Relaxed point defects in Ca2GaSbO6 (P21/c)

Each is one defect in a periodic cell, named by the atoms that it adds and removes. Nearby atoms may have rearranged, and its site needn't be the most stable one. Unless it was free, the lattice is the bulk crystal's, which may come from another functional.

Ca in place of one Sb atom (Ca17Ga8O48Sb7, charge -3), loosely relaxed in r2SCAN:
80
Lattice="-10.8058 0 -0.0005 -5.3793 5.5106 7.6871 5.3793 5.5106 -7.6871" pbc="T T T"
Ga -0.021 5.509 -7.674
O -4.937 5.643 -5.971
O 0.521 5.649 -5.764
Ca -2.76 5.238 -5.679
Ca 2.858 5.189 -5.676
O -6.64 3.726 -4.202
O -1.019 3.852 -4.207
O -1.585 6.64 -4.225
O -7.199 6.747 -4.219
Ga -2.662 2.753 -3.816
Ca -5.416 5.51 -3.843
Sb -0.01 5.509 -3.845
O -3.629 4.274 -3.474
O 1.563 4.378 -3.463
O 0.996 7.167 -3.482
O -4.19 7.293 -3.491
Ca -5.325 3.143 -2.022
Ca -8.073 5.781 -2.007
Ca -2.88 5.831 -2.014
Ca -5.354 8.468 -1.965
O -2.163 2.528 -1.893
O -7.599 2.601 -1.894
Ca 0.076 3.062 -1.926
O -0.544 5.37 -1.925
O -7.641 8.131 -1.909
O -2.18 8.168 -1.902
Ca 0.071 8.538 -1.88
O -5.898 5.367 -1.718
O -9.674 1.634 -0.463
O -4.33 1.652 -0.379
O -9.185 4.393 -0.385
O -3.744 4.385 -0.36
O -9.684 7.11 -0.365
O -9.215 9.836 -0.447
O -3.824 9.864 -0.379
O -4.279 7.137 -0.343
Sb -8.104 2.754 -0.001
Sb -2.702 2.753 -0.001
Ga -5.416 5.486 0.038
Ga -0.002 5.511 -0.015
Sb -8.103 8.265 -0.003
Sb -2.703 8.264 -0.002
O -1.126 9.391 0.337
O -7.024 1.114 0.384
O -1.658 1.123 0.356
O -1.073 3.857 0.376
O -6.994 6.692 0.442
O -1.581 6.665 0.374
O -6.522 9.42 0.357
O -6.534 3.874 0.464
Ca -5.478 2.445 1.925
O -8.61 2.906 1.892
O -3.24 2.982 1.89
Ca -8.074 5.245 1.924
Ca -2.61 5.241 1.892
O -10.351 5.689 1.911
O -4.9 5.657 1.933
Ca -5.478 7.992 1.876
O -8.563 8.4 1.903
O -3.227 8.362 1.897
Ca -10.885 2.361 2.021
Ca -10.849 8.07 1.961
O -11.873 3.894 3.5
O -6.487 3.902 3.474
O -12.453 6.538 3.547
O -6.975 6.64 3.481
Ga -8.083 2.798 3.847
Ga -2.74 2.756 3.813
Sb -10.795 5.511 3.841
Sb -5.391 5.51 3.842
Ga -2.7 8.222 3.837
O -9.136 4.483 4.137
O -3.807 4.379 4.203
O -9.713 7.127 4.181
O -4.294 7.117 4.213
O -11.236 5.335 5.771
O -5.884 5.363 5.751
Ca -13.514 5.773 5.759
Ca -8.174 5.779 5.793
Ga -5.367 5.532 7.645

Ca in place of one Sb atom (Ca17Ga8O48Sb7, charge -2, atomic moments summing to 0.9 μB), loosely relaxed in r2SCAN:
80
Lattice="-10.8058 0 -0.0005 -5.3793 5.5106 7.6871 5.3793 5.5106 -7.6871" pbc="T T T"
Ga -0.018 5.512 -7.677
O -4.902 5.67 -5.968
O 0.504 5.649 -5.766
Ca -2.705 5.24 -5.703
Ca 2.821 5.182 -5.693
O -6.632 3.726 -4.211
O -1.037 3.86 -4.205
O -1.588 6.642 -4.213
O -7.186 6.752 -4.238
Ca -5.415 5.509 -3.844
Sb -0.011 5.51 -3.846
O -3.642 4.268 -3.454
O 1.564 4.376 -3.476
O 1.014 7.159 -3.484
O -4.199 7.293 -3.481
Ca -5.334 3.102 -2.011
Ca -8.128 5.779 -1.986
Ca -2.843 5.836 -1.998
Ca -5.349 8.498 -1.952
O -2.181 2.545 -1.901
O -7.616 2.603 -1.897
Ca 0.072 3.055 -1.922
O -0.527 5.37 -1.925
O -7.638 8.121 -1.912
O -2.18 8.169 -1.899
Ca 0.073 8.533 -1.887
O -5.931 5.344 -1.721
O -9.68 1.62 -0.432
O -4.322 1.649 -0.372
O -9.195 4.382 -0.379
O -3.757 4.383 -0.361
O -9.682 7.107 -0.359
O -4.281 7.131 -0.356
O -9.218 9.839 -0.438
O -3.821 9.865 -0.372
Sb -8.104 2.754 -0.001
Sb -2.701 2.754 -0.001
Ga -5.4 5.503 0.05
Ga -0.006 5.507 -0.013
Sb -8.104 8.266 -0.002
Sb -2.702 8.266 -0.001
O -7.014 1.127 0.376
O -1.646 1.125 0.357
O -6.529 3.888 0.431
O -1.081 3.86 0.368
O -6.991 6.69 0.433
O -1.583 6.664 0.368
O -6.526 9.422 0.353
O -1.123 9.397 0.351
Ca -5.474 2.453 1.922
O -8.592 2.904 1.895
O -3.222 2.963 1.898
Ca -8.075 5.247 1.926
Ca -2.607 5.242 1.895
O -10.357 5.672 1.911
O -4.894 5.658 1.937
Ca -10.858 8.036 1.948
Ca -5.478 7.998 1.883
O -8.569 8.409 1.908
O -3.225 8.36 1.896
Ca -10.875 2.404 2.008
O -11.878 3.894 3.51
O -6.486 3.903 3.468
O -12.447 6.546 3.545
O -6.974 6.639 3.477
Ga -2.739 2.773 3.829
Sb -10.794 5.51 3.841
Sb -5.391 5.509 3.843
Ga -2.705 8.221 3.833
Ga -8.077 2.799 3.852
Ga -8.043 8.246 3.855
O -9.142 4.474 4.138
O -3.808 4.38 4.207
O -9.71 7.126 4.172
O -4.296 7.116 4.217
O -5.889 5.362 5.748
O -11.232 5.351 5.772
Ca -13.514 5.771 5.757
Ca -8.176 5.776 5.789
Ga -5.382 5.516 7.635

Ga in place of one O atom (Ca16Ga9O47Sb8, charge +1), loosely relaxed in r2SCAN:
80
Lattice="-10.8058 0 -0.0005 -5.3793 5.5106 7.6871 5.3793 5.5106 -7.6871" pbc="T T T"
Ga -5.437 5.516 -7.649
Ca 2.681 5.117 -5.878
Ca -2.649 5.235 -5.75
O -4.92 5.637 -5.778
O 0.433 5.703 -5.785
O -7.071 6.382 -4.319
Ga 2.561 7.8 -4.346
O -6.441 3.82 -4.156
O -1.122 3.899 -4.176
O -1.629 6.652 -4.18
Sb -5.396 5.464 -3.866
Sb -0.028 5.493 -3.866
O 1.595 4.403 -3.561
O -4.398 7.167 -3.576
O -3.792 4.38 -3.505
O 1.059 7.111 -3.501
Ca -5.384 3.026 -1.963
O -2.211 2.635 -1.94
O -7.68 2.723 -1.899
Ca 0.055 3.078 -1.909
O -5.871 5.425 -1.944
O -0.456 5.388 -1.929
Ca -2.735 5.738 -1.945
Ca -8.158 5.797 -1.945
O -2.234 8.082 -1.913
Ca 0.099 8.574 -1.922
O -7.435 8.13 -1.787
Ca -5.096 8.442 -1.781
O -4.319 1.537 -0.486
O -9.229 4.405 -0.394
O -3.841 4.355 -0.437
O -9.613 7.169 -0.436
O -3.808 9.837 -0.353
O -9.749 1.717 -0.255
O -4.188 7.034 -0.29
O -9.174 9.903 -0.314
Sb -2.751 2.747 -0.072
Sb -8.121 2.855 0.022
Ga -5.405 5.508 -0.008
Ga -10.756 5.557 -0.018
Sb -2.648 8.241 0
Ga -5.478 11 -0.023
Sb -8.056 8.285 0.065
O -7.056 1.198 0.332
O -6.52 3.945 0.348
O -1.512 6.679 0.349
O -1.105 9.418 0.345
O -1.633 1.173 0.401
O -1.188 3.92 0.434
O -6.936 6.68 0.423
O -6.502 9.427 0.515
O -3.434 2.93 1.744
Ca -2.704 5.347 1.806
O -10.172 5.756 1.808
Ca -10.797 2.459 1.868
Ca -5.643 2.472 1.895
O -8.521 2.971 1.945
Ca -10.85 8.014 1.912
O -3.152 8.362 1.896
Ca -7.937 5.291 1.974
O -4.941 5.644 1.971
Ca -5.437 7.994 1.975
O -8.579 8.392 1.958
O -12.429 6.694 3.456
O -6.972 6.656 3.549
O -6.38 3.894 3.585
Sb -10.736 5.501 3.717
Ga -13.476 8.276 3.826
Ga -8.097 8.255 3.848
Ga -8.065 2.779 3.867
Sb -5.364 5.568 3.898
O -9.08 4.365 4.243
O -9.689 7.085 4.225
O -4.324 7.218 4.217
O -3.718 4.547 4.362
Ga -12.673 3.933 4.513
O -11.541 5.155 5.788
O -5.826 5.438 5.824
Ca -8.129 5.778 5.767
Ca -13.733 6.049 5.95

Ga in place of one O atom (Ca16Ga9O47Sb8, charge +3), loosely relaxed in r2SCAN:
80
Lattice="-10.8058 0 -0.0005 -5.3793 5.5106 7.6871 5.3793 5.5106 -7.6871" pbc="T T T"
Ga -4.836 4.547 -6.161
O 0.364 5.643 -5.758
Ca 2.685 5.288 -5.706
Ca -2.272 5.388 -5.721
O -6.44 3.86 -4.235
O -1.127 3.931 -4.17
O -6.923 6.642 -4.187
O -1.509 6.729 -4.093
Ga -2.735 2.77 -3.801
Sb 0.031 5.527 -3.811
Sb -5.373 5.5 -3.74
O 1.611 4.378 -3.518
O -4.249 7.098 -3.502
O 1.176 7.09 -3.491
O -3.805 4.341 -3.33
Ca 0.067 3.095 -1.975
Ca 0.069 8.48 -1.985
O -2.196 2.531 -1.909
O -7.643 2.616 -1.944
Ca -5.346 3 -1.883
O -5.904 5.417 -1.874
O -0.423 5.411 -1.905
Ca -8.18 5.8 -1.895
Ca -2.721 5.792 -1.865
O -7.739 8.224 -1.883
O -2.203 8.177 -1.868
Ca -5.394 8.442 -1.911
O -9.73 1.671 -0.401
O -4.254 1.592 -0.343
O -9.196 4.378 -0.345
O -3.808 4.355 -0.333
O -9.744 7.172 -0.259
O -4.289 7.153 -0.324
O -3.741 9.902 -0.263
O -9.278 10.028 -0.226
Sb -8.091 2.77 -0.029
Sb -2.695 2.758 -0.012
Ga -10.797 5.467 -0.01
Ga -5.402 5.525 0.015
Sb -8.146 8.287 0.031
Sb -2.691 8.267 0.025
O -6.956 1.179 0.262
O -6.524 3.92 0.332
O -1.117 3.889 0.317
O -1.546 1.163 0.441
O -1.607 6.633 0.355
O -7.049 6.71 0.4
O -6.578 9.427 0.406
O -0.956 9.474 0.468
Ca -5.435 2.536 1.883
Ca -10.864 2.587 1.944
O -8.556 2.764 1.889
O -3.136 2.849 1.918
Ca -8.058 5.195 1.902
Ca -2.665 5.193 1.919
O -10.383 5.466 1.942
O -4.915 5.679 1.883
Ca -5.409 8.04 1.921
O -3.076 8.39 1.946
O -8.863 8.668 1.93
Ca -11.084 7.613 2
O -6.54 3.935 3.394
O -7.022 6.715 3.382
O -11.929 3.847 3.558
O -12.425 6.545 3.561
Ga -8.063 2.769 3.848
Ga -2.706 2.765 3.842
Sb -5.436 5.535 3.758
Sb -10.805 5.419 3.889
Ga -13.5 8.245 3.867
O -9.22 4.302 4.182
O -3.877 4.371 4.185
O -9.727 7.072 4.155
O -4.324 7.115 4.202
O -6.039 5.294 5.619
Ca -13.497 5.746 5.719
Ca -8.296 5.766 5.703
O -11.204 5.299 5.804
Ga -5.539 5.798 7.259
Ga -10.745 5.512 7.676

Ga in place of one O atom (Ca16Ga9O47Sb8, charge +5), loosely relaxed in r2SCAN:
80
Lattice="-10.8058 0 -0.0005 -5.3793 5.5106 7.6871 5.3793 5.5106 -7.6871" pbc="T T T"
Ga -5.459 5.55 -7.619
Ga -0.026 5.563 -7.585
Ca 2.695 5.191 -5.859
Ca -2.67 5.278 -5.765
O -4.965 5.562 -5.773
O 0.414 5.724 -5.722
O -7.014 6.612 -4.342
O -6.535 3.849 -4.172
O -1.09 3.899 -4.172
O -1.675 6.663 -4.195
Ga 2.425 7.804 -4.17
Sb -5.412 5.494 -3.859
Ga -2.682 2.791 -3.833
Ga 2.555 3.03 -3.785
Sb -0.105 5.543 -3.818
Ga -2.695 8.26 -3.819
O -4.373 7.156 -3.57
O -3.83 4.368 -3.545
O 1.558 4.559 -3.5
O 0.924 7.177 -3.43
O -7.516 8.131 -2.06
O -5.853 5.448 -1.954
Ca -2.803 5.73 -1.962
O -2.266 2.596 -1.944
O -7.739 2.773 -1.916
Ca -5.412 3.043 -1.896
Ca -0.022 3.096 -1.869
O -0.527 5.413 -1.899
O -2.303 8.088 -1.876
Ca -0.01 8.576 -1.858
Ca -8.153 5.758 -1.839
Ca -5.104 8.34 -1.73
O -4.316 1.539 -0.449
O -3.847 4.334 -0.366
O -9.604 7.185 -0.416
O -9.16 9.902 -0.369
O -9.242 4.452 -0.306
O -3.822 9.834 -0.271
O -9.779 1.766 -0.176
O -4.15 7.006 -0.21
Sb -2.741 2.734 -0.059
Ga -5.387 5.504 -0.03
Ga -0.005 5.56 -0.015
Sb -8.057 8.312 -0.02
Sb -8.14 2.878 0.065
Sb -2.636 8.235 0.06
O -6.903 6.744 0.236
O -6.436 9.443 0.164
O -1.643 1.14 0.337
O -7.056 1.215 0.304
O -1.18 3.912 0.332
O -6.532 3.969 0.321
O -1.112 9.455 0.281
O -1.449 6.736 0.508
Ca -2.76 5.252 1.71
O -3.306 2.907 1.84
Ca -7.869 5.383 1.837
Ca -10.69 8.209 1.845
Ca -10.841 2.484 1.867
Ca -5.614 2.545 1.922
O -5.013 5.644 1.947
O -10.18 5.826 1.879
Ca -5.447 8.05 1.89
O -8.41 8.423 1.898
O -8.525 3.063 1.99
O -3.099 8.335 1.992
O -11.852 4.182 3.199
O -6.418 3.921 3.647
O -7.004 6.661 3.561
Sb -10.469 5.509 3.733
Sb -5.391 5.583 3.853
O -9.8 7.239 4.144
O -3.653 4.44 4.157
O -4.207 7.167 4.177
O -9.163 4.333 4.405
Ga -12.759 4.224 4.809
O -11.606 5.527 5.425
O -5.647 5.501 5.799
Ca -7.983 5.71 5.895
Ca -13.947 6.166 6.013

Ga in place of one O atom (Ca16Ga9O47Sb8, charge -1), loosely relaxed in r2SCAN:
80
Lattice="-10.8058 0 -0.0005 -5.3793 5.5106 7.6871 5.3793 5.5106 -7.6871" pbc="T T T"
O -4.986 5.557 -5.95
Ca 2.75 5.112 -5.804
Ca -2.733 5.185 -5.721
O 0.451 5.709 -5.744
O -6.521 3.87 -4.151
O -1.1 3.874 -4.216
O -7.36 6.428 -4.189
O -1.758 6.612 -4.137
Sb -0.084 5.487 -3.846
Sb -5.444 5.571 -3.817
O -4.813 8.065 -3.575
O -3.723 4.256 -3.512
O 1.513 4.337 -3.515
O 0.902 7.139 -3.46
Ca 0.093 3.011 -1.985
Ca -5.335 3.077 -1.977
Ca -2.77 5.706 -1.981
Ca -8.17 5.8 -2.019
O -7.614 2.591 -1.916
O -2.155 2.582 -1.892
O -0.507 5.329 -1.909
O -2.352 8.093 -1.934
O -7.416 8.227 -1.93
Ca 0.003 8.553 -1.913
O -5.959 5.338 -1.788
Ca -5.242 8.484 -1.369
O -3.814 4.347 -0.457
O -9.577 7.122 -0.524
O -9.156 9.868 -0.46
O -4.31 1.601 -0.431
O -9.714 1.65 -0.392
O -9.215 4.352 -0.419
O -4.13 6.976 -0.229
O -3.742 9.827 -0.213
Ga -5.426 0.056 0.042
Sb -8.111 2.762 -0.033
Sb -2.741 2.762 -0.023
Ga -5.404 5.439 0.022
Ga -10.738 5.528 -0.011
Sb -2.609 8.202 0.03
Sb -8.054 8.288 -0.032
O -1.05 9.344 0.278
O -7.06 1.13 0.373
O -1.659 1.15 0.385
O -6.547 3.882 0.397
O -1.481 6.648 0.35
O -6.883 6.743 0.369
O -1.176 3.912 0.481
O -6.475 9.432 0.46
Ca -10.769 2.322 1.662
O -3.511 2.977 1.763
O -10.183 5.785 1.814
Ca -5.708 2.43 1.935
O -8.562 2.907 1.9
Ca -7.946 5.311 1.89
Ca -2.676 5.333 1.895
O -4.955 5.621 1.928
O -3.105 8.306 1.933
O -8.551 8.375 1.865
Ca -5.419 7.976 1.981
Ca -10.812 8.074 1.986
Ga -3.032 2.539 3.491
O -6.436 3.845 3.54
O -12.365 6.646 3.516
O -6.885 6.717 3.455
Sb -10.604 5.573 3.802
Ga -13.45 8.24 3.85
Ga -8.21 2.959 3.871
Sb -5.389 5.492 3.856
Ga -8.053 8.241 3.857
Ga -11.848 3.447 3.996
O -8.773 4.768 4.058
O -3.832 4.354 4.199
O -4.247 7.084 4.2
O -9.699 7.229 4.173
Ca -13.451 5.762 5.703
O -5.896 5.386 5.771
O -11.146 5.292 5.859
Ca -8.156 5.806 5.912
Ga -5.34 5.474 7.608

Ga in place of one O atom (Ca16Ga9O47Sb8, charge +2, atomic moments summing to 0.9 μB), loosely relaxed in r2SCAN:
80
Lattice="-10.8058 0 -0.0005 -5.3793 5.5106 7.6871 5.3793 5.5106 -7.6871" pbc="T T T"
Ga -4.838 4.591 -6.333
O 0.365 5.666 -5.751
Ca 2.69 5.248 -5.7
Ca -2.265 5.347 -5.721
O -6.496 3.818 -4.172
O -1.113 3.931 -4.175
O -6.956 6.64 -4.214
O -1.53 6.72 -4.109
Ga -8.117 2.74 -3.815
Ga -2.73 2.776 -3.779
Sb -5.352 5.479 -3.808
Sb 0.026 5.548 -3.799
Ga -2.694 8.273 -3.819
Ga 2.684 8.252 -3.841
O 1.593 4.388 -3.517
O -4.234 7.117 -3.471
O 1.144 7.12 -3.472
O -3.777 4.305 -3.289
Ca 0.054 3.121 -2.001
O -2.193 2.523 -1.892
O -7.627 2.638 -1.937
Ca -5.348 3.016 -1.91
O -5.874 5.419 -1.906
O -0.449 5.409 -1.901
Ca -8.151 5.775 -1.926
Ca -2.742 5.808 -1.864
O -7.657 8.12 -1.913
O -2.199 8.174 -1.859
Ca -5.358 8.445 -1.902
Ca 0.077 8.527 -1.917
O -9.7 1.732 -0.494
Ga -0.181 0.423 -0.388
O -9.199 9.887 -0.394
O -4.293 1.617 -0.347
O -9.182 4.399 -0.343
O -3.811 4.377 -0.329
O -9.714 7.136 -0.267
O -4.286 7.143 -0.315
O -3.745 9.892 -0.253
Sb -8.085 2.787 -0.031
Sb -2.723 2.781 -0.004
Ga -10.796 5.472 -0.001
Ga -5.404 5.527 0.004
Sb -2.683 8.248 0.04
Sb -8.109 8.266 -0.008
O -6.983 1.167 0.27
O -6.52 3.925 0.342
O -1.107 3.871 0.325
O -1.649 1.178 0.44
O -1.615 6.6 0.374
O -7.027 6.698 0.425
O -6.535 9.407 0.402
O -1.01 9.349 0.472
Ca -5.444 2.546 1.903
O -8.569 2.776 1.885
O -3.166 2.891 1.927
Ca -8.057 5.196 1.917
Ca -2.667 5.205 1.944
O -10.37 5.479 1.947
O -4.927 5.661 1.896
Ca -5.418 8.019 1.923
O -8.865 8.711 1.889
Ca -10.881 2.565 1.968
Ca -11.063 7.655 2.027
O -3.124 8.362 1.959
O -6.547 3.939 3.427
O -7.022 6.72 3.398
O -11.923 3.849 3.556
O -12.426 6.539 3.571
Sb -5.435 5.534 3.78
Sb -10.804 5.431 3.881
O -9.212 4.32 4.185
O -3.871 4.375 4.198
O -9.718 7.076 4.155
O -4.325 7.122 4.198
O -6.023 5.342 5.656
Ca -13.505 5.769 5.715
Ca -8.291 5.763 5.732
O -11.205 5.301 5.8
Ga -10.746 5.513 7.676

Ga in place of one O atom (Ca16Ga9O47Sb8, charge +4, atomic moments summing to 0.7 μB), loosely relaxed in r2SCAN:
80
Lattice="-10.8058 0 -0.0005 -5.3793 5.5106 7.6871 5.3793 5.5106 -7.6871" pbc="T T T"
Ca 2.629 5.237 -5.913
O -4.904 5.554 -5.853
Ca -2.597 5.277 -5.753
O 0.386 5.752 -5.778
O -7.005 6.504 -4.383
O -6.469 3.789 -4.18
O -1.089 3.963 -4.159
O -1.61 6.734 -4.201
Ga 2.652 7.924 -4.225
Sb -5.391 5.467 -3.908
Sb -0.045 5.611 -3.855
Ga -2.69 2.798 -3.841
Ga 2.596 3.05 -3.827
O -4.322 7.113 -3.624
O -3.8 4.38 -3.544
O 1.574 4.56 -3.536
O 1.096 7.228 -3.493
O -2.244 2.633 -1.953
O -5.83 5.43 -1.981
Ca -2.792 5.77 -1.966
O -7.711 2.827 -1.937
Ca -5.37 3.069 -1.936
Ca -0.027 3.177 -1.909
O -0.475 5.512 -1.927
Ca -8.127 5.725 -1.881
O -7.39 7.909 -1.877
O -2.326 8.15 -1.924
Ca -5.077 8.406 -1.888
Ca -0.001 8.534 -1.881
O -8.878 9.787 -0.757
O -4.333 1.573 -0.46
O -3.835 4.38 -0.39
O -9.244 4.452 -0.333
O -4.213 7.086 -0.267
O -9.636 7.185 -0.318
O -3.812 9.885 -0.325
O -9.798 1.804 -0.209
Sb -2.758 2.766 -0.081
Ga -5.469 0.033 0.005
Ga -0.128 0.127 0.039
Ga -5.38 5.528 -0.008
Ga -0.014 5.563 -0.015
Sb -2.669 8.276 0.013
Sb -8.114 2.912 0.069
Sb -7.995 8.201 0.065
O -1.07 9.448 0.247
O -7.097 1.227 0.291
O -1.678 1.171 0.336
O -1.179 3.923 0.332
O -6.508 3.97 0.331
O -6.927 6.629 0.439
O -1.523 6.732 0.412
O -6.439 9.39 0.371
O -3.296 2.921 1.805
Ca -2.672 5.234 1.805
Ca -10.772 8.095 1.823
Ca -10.803 2.54 1.899
Ca -5.572 2.568 1.908
O -10.357 5.637 1.895
Ca -5.4 8.038 1.95
O -8.524 8.447 1.922
O -8.525 3.037 1.974
Ca -8.024 5.345 2.002
O -4.902 5.644 1.958
O -3.074 8.388 1.955
O -6.948 6.703 3.544
O -12.03 3.767 3.597
O -6.45 3.966 3.618
Ga -8.088 2.787 3.845
Sb -10.785 5.54 3.81
Sb -5.359 5.587 3.848
O -4.244 7.26 4.148
O -3.618 4.55 4.154
O -9.694 7.128 4.203
O -9.288 4.383 4.252
Ga -13.01 4.111 5.292
O -11.616 5.293 5.739
O -5.67 5.502 5.8
Ca -8.084 5.766 5.75
Ca -13.994 6.303 5.931

Ga in place of one Ca atom (Ca15Ga9O48Sb8, charge +1), loosely relaxed in r2SCAN:
80
Lattice="-10.8058 0 -0.0005 -5.3793 5.5106 7.6871 5.3793 5.5106 -7.6871" pbc="T T T"
Ca -2.625 5.241 -5.799
Ca 2.734 5.264 -5.833
O 0.422 5.583 -5.756
O -4.905 5.656 -5.8
O -6.513 3.893 -4.261
O -6.999 6.649 -4.298
O -1.654 6.63 -4.189
O -1.035 3.899 -4.134
Ga -8.073 2.77 -3.853
Sb -5.44 5.501 -3.896
Ga 2.656 8.201 -3.871
Ga -2.71 2.756 -3.839
Sb -0.003 5.566 -3.821
Ga -2.72 8.26 -3.842
O 0.959 7.256 -3.628
O -3.878 4.365 -3.454
O -4.347 7.092 -3.469
O 1.776 4.629 -3.34
O -7.59 2.646 -1.937
O -2.27 2.624 -1.935
Ca -5.296 2.988 -1.93
Ca -0.002 3.005 -1.933
O -6.131 5.344 -1.948
O -0.472 5.399 -1.916
Ga -8.036 5.595 -1.92
Ca -2.767 5.786 -1.939
O -7.798 7.615 -1.922
O -2.249 8.131 -1.919
Ca -5.401 8.504 -1.92
Ca 0.04 8.556 -1.904
O -8.998 4.585 -0.513
O -9.67 1.706 -0.355
O -3.834 4.369 -0.398
O -4.326 7.11 -0.37
O -9.167 9.85 -0.403
O -3.829 9.864 -0.358
O -4.271 1.596 -0.336
O -9.832 7.215 -0.202
Ga -10.784 0.007 -0.004
Sb -8.053 2.792 -0.018
Sb -2.7 2.768 -0.016
Ga -5.408 5.503 0.043
Ga -0.005 5.548 -0.021
Sb -8.144 8.186 0.016
Sb -2.727 8.26 0.001
O -6.537 9.334 0.223
O -6.989 1.148 0.337
O -1.57 1.168 0.317
O -1.072 3.896 0.294
O -1.133 9.417 0.33
O -6.463 3.883 0.366
O -7.002 6.629 0.438
O -1.646 6.647 0.364
Ca -10.867 2.508 1.913
Ca -5.451 2.484 1.932
O -8.576 2.947 1.882
O -3.15 2.916 1.892
O -10.355 5.562 1.913
O -4.883 5.667 1.941
Ca -10.861 7.974 1.898
Ca -5.479 8.014 1.898
O -8.54 8.426 1.948
O -3.195 8.442 1.939
Ca -2.61 5.235 1.95
Ca -8.033 5.256 2.002
O -6.497 3.932 3.506
O -12.367 6.642 3.492
O -6.94 6.671 3.523
O -11.913 3.844 3.581
Sb -10.798 5.482 3.848
Sb -5.351 5.527 3.849
O -9.211 4.346 4.194
O -3.753 4.383 4.21
O -9.669 7.08 4.174
O -4.253 7.179 4.2
O -11.274 5.366 5.76
O -5.801 5.419 5.771
Ca -8.122 5.747 5.759
Ca -13.554 5.834 5.762
Ga -10.787 5.5 7.665

Ga in place of one Ca atom (Ca15Ga9O48Sb8, charge -1), loosely relaxed in r2SCAN:
80
Lattice="-10.8058 0 -0.0005 -5.3793 5.5106 7.6871 5.3793 5.5106 -7.6871" pbc="T T T"
Ca -2.649 5.22 -5.777
Ca 2.746 5.24 -5.763
O -4.936 5.643 -5.767
O 0.448 5.63 -5.775
O -6.945 6.709 -4.3
O -6.531 3.909 -4.207
O -1.114 3.904 -4.173
O -1.63 6.624 -4.194
Sb -5.421 5.522 -3.85
Sb -0.006 5.528 -3.842
Ga -8.118 8.213 -3.816
Ga -2.708 8.252 -3.849
O 1.537 4.328 -3.551
O 0.988 7.225 -3.634
O -3.834 4.366 -3.509
O -4.307 7.126 -3.48
O -7.633 2.585 -1.922
O -2.244 2.616 -1.929
Ca -5.336 3.015 -1.923
Ca 0.051 3.026 -1.922
O -5.812 5.355 -1.929
O -0.483 5.399 -1.924
Ga -8.149 5.545 -1.911
Ca -2.785 5.768 -1.942
O -2.217 8.126 -1.924
O -7.645 8.362 -1.931
Ca -5.351 8.544 -1.919
Ca 0.08 8.528 -1.92
O -9.695 1.604 -0.358
O -3.811 4.358 -0.359
O -4.285 7.129 -0.368
O -3.806 9.868 -0.365
O -4.284 1.612 -0.348
O -9.249 4.312 -0.313
O -9.214 9.883 -0.321
O -9.791 7.224 -0.221
Sb -8.103 2.73 0
Sb -2.698 2.756 -0.006
Ga -5.411 5.521 -0.002
Ga 0.011 5.535 -0.018
Sb -8.104 8.237 -0.025
Sb -2.699 8.257 -0.005
Ga -10.798 11.011 0.003
Ga -5.399 11.009 0.001
O -1.597 1.136 0.329
O -6.523 3.892 0.343
O -1.11 3.894 0.32
O -6.519 9.41 0.343
O -6.99 1.138 0.353
O -1.614 6.641 0.357
O -6.94 6.708 0.439
O -1.131 9.412 0.358
Ca -10.864 2.499 1.901
Ca -5.446 2.489 1.919
O -8.566 2.879 1.921
O -3.148 2.898 1.907
Ca -8.031 5.239 1.92
Ca -2.627 5.227 1.942
O -10.325 5.639 1.921
O -4.919 5.652 1.918
Ca -10.834 8.014 1.905
Ca -5.472 8.02 1.925
O -8.54 8.406 1.922
O -3.173 8.393 1.91
O -11.898 3.914 3.48
O -6.512 3.912 3.469
O -6.981 6.643 3.507
O -12.375 6.652 3.488
Sb -10.786 5.51 3.836
Sb -5.391 5.508 3.838
Ga -2.686 8.246 3.833
Ga -8.09 8.271 3.832
O -9.198 4.37 4.19
O -3.803 4.385 4.156
O -9.682 7.12 4.185
O -4.286 7.115 4.2
O -11.232 5.397 5.759
O -5.854 5.354 5.76
Ca -13.538 5.714 5.765
Ca -8.144 5.772 5.757

Sb in place of one O atom (Ca16Ga8O47Sb9, charge +1), loosely relaxed in r2SCAN:
80
Lattice="-10.8058 0 -0.0005 -5.3793 5.5106 7.6871 5.3793 5.5106 -7.6871" pbc="T T T"
Ca 2.726 4.849 -6.076
O -4.941 5.615 -5.889
O 0.445 5.604 -5.778
Ca -2.704 5.249 -5.747
Sb 2.594 7.101 -4.633
O -6.569 3.785 -4.258
O -1.152 3.84 -4.192
O -1.602 6.597 -4.21
Sb -0.064 5.412 -3.851
Sb -5.537 5.556 -3.882
Ga -2.748 2.769 -3.844
Ga -2.67 8.262 -3.825
O -3.921 4.388 -3.571
O -4.218 7.167 -3.558
O 1.593 4.38 -3.52
O 0.967 7.054 -3.443
Ca -2.818 5.712 -2.056
O -2.23 2.625 -1.957
Ca -5.358 3.091 -1.957
O -7.657 2.732 -1.91
Ca 0.04 3.002 -1.887
O -0.497 5.301 -1.918
O -2.201 8.051 -1.943
Ca -5.106 8.486 -1.911
Ca 0.064 8.546 -1.878
O -5.89 5.358 -1.842
Ca -8.149 5.658 -1.738
O -7.376 8.022 -1.733
O -3.813 4.356 -0.454
O -4.306 1.546 -0.441
O -4.24 7.03 -0.377
O -9.615 7.101 -0.392
O -9.154 9.83 -0.424
O -3.78 9.776 -0.368
O -9.676 1.652 -0.329
O -9.25 4.34 -0.266
Sb -2.748 2.756 -0.08
Sb -2.659 8.123 -0.056
Sb -8.079 2.782 0.004
Ga -10.802 5.491 0.005
Ga -5.391 5.485 0.014
Ga -10.773 10.999 -0.016
Ga -5.424 10.98 -0.023
Sb -8.059 8.253 0.09
O -1.082 9.31 0.247
O -7.015 1.134 0.3
O -1.641 1.153 0.376
O -6.519 3.906 0.37
O -1.147 3.854 0.376
O -1.525 6.596 0.351
O -6.967 6.647 0.475
O -6.512 9.427 0.467
Ca -10.675 2.5 1.804
O -3.425 3.034 1.758
Ca -5.657 2.435 1.896
O -8.44 2.885 1.933
Ca -2.623 5.291 1.892
O -10.267 5.716 1.923
Ca -10.85 8.011 1.905
Ca -5.453 7.969 1.938
O -3.149 8.174 1.867
Ca -8.01 5.245 1.98
O -4.907 5.627 1.964
O -8.602 8.404 1.955
O -11.699 3.959 3.365
O -6.992 6.637 3.53
O -6.403 3.875 3.576
O -12.399 6.575 3.578
Sb -10.714 5.569 3.848
Ga -2.678 8.242 3.824
Sb -5.392 5.554 3.873
O -9.114 4.432 4.191
O -4.305 7.176 4.204
O -3.752 4.535 4.347
O -9.679 7.155 4.252
Ga -13.099 3.46 4.442
O -11.327 5.221 5.732
O -5.841 5.421 5.797
Ca -8.122 5.781 5.779
Ca -13.565 5.974 5.864
